Relaxed surfaces of Na2HgGe (Cmcm)

Miller indices refer to the conventional cell with roughly a = 8.9 Å, b = 7.2 Å, c = 6.2 Å. A slab's termination, or an adsorbate's site, needn't be the most stable one. Unless it was free, the lattice is the bulk crystal's, which may come from another functional.

A (001) slab (6 Ge, 6 Hg and 12 Na atoms), relaxed in r2SCAN+rVV10 with the first 12 atoms held:
24
Lattice="5.8438 0 0 -1.1967 5.72 0 0 0 31.1015" pbc="T T F"
Hg 0 0 11.85
Na 2.906 0.999 13.331
Na 0.382 3.049 13.331
Ge 3.292 4.052 13.331
Hg 0 0 14.811
Ge 1.355 1.668 16.291
Na 4.265 2.671 16.291
Na 1.741 4.721 16.291
Hg 0 0 17.771
Na 2.906 0.999 19.251
Na 0.382 3.049 19.251
Ge 3.292 4.052 19.251
Na 2.959 0.844 7.621
Na 0.22 3.069 7.621
Ge 3.126 3.848 7.886
Hg 4.616 5.682 8.796
Ge 1.34 1.649 10.318
Na 4.251 2.626 10.512
Na 1.7 4.699 10.512
Hg 0.028 0.034 20.713
Ge 1.422 1.751 22.037
Na 4.342 2.636 22.233
Na 1.691 4.79 22.233
Hg 4.574 5.63 23.807
